Relaxed crystal structures

RbP (P212121), relaxed in r2SCAN+rVV10:
{"group": "P2_12_12_1", "cell": {"a": 6.129, "b": 6.725, "c": 11.765}, "sites": [["Rb", "4a", 0.1021, 0.1232, 0.4134], ["Rb", "4a", 0.1675, 0.3406, 0.7769], ["P", "4a", 0.096, 0.5884, 0.526], ["P", "4a", 0.1678, 0.1882, 0.0972]]}

Rb2SbP (P212121), relaxed in r2SCAN+rVV10:
{"group": "P2_12_12_1", "cell": {"a": 6.778, "b": 6.941, "c": 12.143}, "sites": [["Rb", "4a", 0.0825, 0.1307, 0.4189], ["Rb", "4a", 0.1697, 0.3378, 0.783], ["P", "4a", 0.0934, 0.572, 0.533], ["Sb", "4a", 0.1697, 0.1729, 0.1103]]}

KBa4P3 (I4/mcm), relaxed in r2SCAN+rVV10:
{"group": "I4/mcm", "cell": {"a": 8.558, "c": 14.698}, "sites": [["K", "4c", 0, 0, 0], ["Ba", "16l", 0.1658, 0.6658, 0.1343], ["P", "4a", 0, 0, 0.25], ["P", "8h", 0.354, 0.854, 0]]}

KBa4BiP2 (I4/mcm), relaxed in r2SCAN+rVV10:
{"group": "I4/mcm", "cell": {"a": 8.759, "c": 15.685}, "sites": [["K", "4c", 0, 0, 0], ["Ba", "16l", 0.1595, 0.6595, 0.1242], ["Bi", "4a", 0, 0, 0.25], ["P", "8h", 0.349, 0.849, 0]]}

Cs4TaP3 (Immm), relaxed in r2SCAN+rVV10:
{"group": "Immm", "cell": {"a": 12.26, "b": 11.402, "c": 9.52}, "sites": [["Ta", "4e", 0.1417, 0, 0], ["P", "4g", 0, 0.1556, 0], ["P", "8m", 0.2551, 0, 0.1992], ["Cs", "8n", 0.2644, 0.2897, 0], ["Cs", "4i", 0, 0, 0.3217], ["Cs", "2b", 0, 0.5, 0.5], ["Cs", "2d", 0.5, 0, 0.5]]}

Cs4SbP3 (Pmmm), relaxed in r2SCAN+rVV10:
{"group": "Pmmm", "cell": {"a": 8.71, "b": 13.462, "c": 5.881}, "sites": [["Sb", "2j", 0.1694, 0, 0.5], ["Cs", "2m", 0, 0.147, 0], ["Cs", "1b", 0.5, 0, 0], ["Cs", "1h", 0.5, 0.5, 0.5], ["Cs", "4z", 0.2517, 0.2729, 0.5], ["P", "2o", 0.5, 0.3412, 0], ["P", "4y", 0.2837, 0.4197, 0]]}

CsAgP2 (Pcca), relaxed in r2SCAN+rVV10:
{"group": "Pcca", "cell": {"a": 5.872, "b": 6.648, "c": 11.571}, "sites": [["Cs", "4d", 0.25, 0, 0.1052], ["Ag", "4b", 0, 0.5, 0], ["P", "8f", 0.1373, 0.3671, 0.317]]}

CsNaP2 (P212121), relaxed in r2SCAN+rVV10:
{"group": "P2_12_12_1", "cell": {"a": 5.975, "b": 7.001, "c": 10.922}, "sites": [["Cs", "4a", 0.1419, 0.1561, 0.3943], ["Na", "4a", 0.1365, 0.3723, 0.8157], ["P", "4a", 0.1609, 0.6141, 0.5699], ["P", "4a", 0.075, 0.1562, 0.0858]]}
